Relaxed point defects in Ti5C4N (R-3m)

Each is one defect in a periodic cell, named by the atoms that it adds and removes. Nearby atoms may have rearranged, and its site needn't be the most stable one. Unless it was free, the lattice is the bulk crystal's, which may come from another functional.

One interstitial H atom (C28HN7Ti35), relaxed in r2SCAN with the lattice free:
71
Lattice="-7.6327 -2.6441 0 6.1062 -5.2881 0 -18.3186 3.5254 12.4334" pbc="T T T"
Ti 6.035 -5.245 0.005
Ti 1.528 -2.73 0.005
Ti -4.503 -2.603 0.005
C -3.06 -7.046 1.251
C -4.574 -4.41 1.251
C -1.524 -4.407 1.253
C 1.529 -4.418 1.251
C -6.104 -1.759 1.251
C -3.042 -1.758 1.251
C -0.002 -1.765 1.251
Ti -4.577 -6.169 2.483
Ti -9.156 -3.527 2.483
Ti -6.104 -3.526 2.47
Ti -3.046 -3.527 2.481
Ti -0.001 -3.53 2.481
Ti -7.632 -0.878 2.481
Ti -4.579 -0.883 2.483
C -6.105 -5.288 3.767
C -3.051 -5.29 3.765
C -10.684 -2.645 3.767
C -7.63 -2.644 3.767
C -4.577 -2.646 3.767
C -1.525 -2.644 3.765
C -6.103 0 3.765
Ti -10.682 -4.408 4.957
Ti -7.627 -4.409 4.952
Ti -4.578 -4.404 4.952
Ti -12.211 -1.765 4.957
Ti -9.158 -1.762 4.957
Ti -6.107 -1.766 4.952
Ti -7.63 0.881 4.959
N -12.21 -3.524 6.212
N -9.159 -3.527 6.212
N -6.104 -3.526 6.211
N -3.052 -3.526 6.212
N -13.736 -0.881 6.212
N -10.682 -0.883 6.212
N -7.63 -0.883 6.212
Ti -12.209 -5.289 7.465
Ti -13.738 -2.647 7.467
Ti -10.684 -2.645 7.477
Ti -7.631 -2.644 7.465
Ti -15.261 -0.001 7.467
Ti -12.211 -0.001 7.465
Ti -9.158 0.002 7.467
C -13.739 -4.409 8.658
C -18.317 -1.761 8.658
C -15.263 -1.763 8.655
C -12.208 -1.763 8.659
C -9.158 -1.766 8.659
C -16.791 0.883 8.659
C -13.734 0.88 8.658
Ti -15.257 -3.524 9.94
Ti -12.226 -3.536 9.942
Ti -19.843 -0.882 9.941
Ti -16.791 -0.889 9.94
Ti -13.742 -0.878 9.94
Ti -10.684 -0.863 9.942
Ti -15.247 1.753 9.942
C -16.79 2.643 11.129
C -19.848 -2.642 11.174
C -16.785 -2.646 11.172
C -13.738 -2.64 11.172
C -21.364 0.003 11.174
C -18.316 -0.007 11.174
C -15.267 -0.004 11.172
H -24.422 -0.001 12.265
Ti -21.374 -1.752 12.432
Ti -18.324 -1.773 12.432
Ti -15.263 -1.763 12.429
Ti -19.831 0.879 12.432
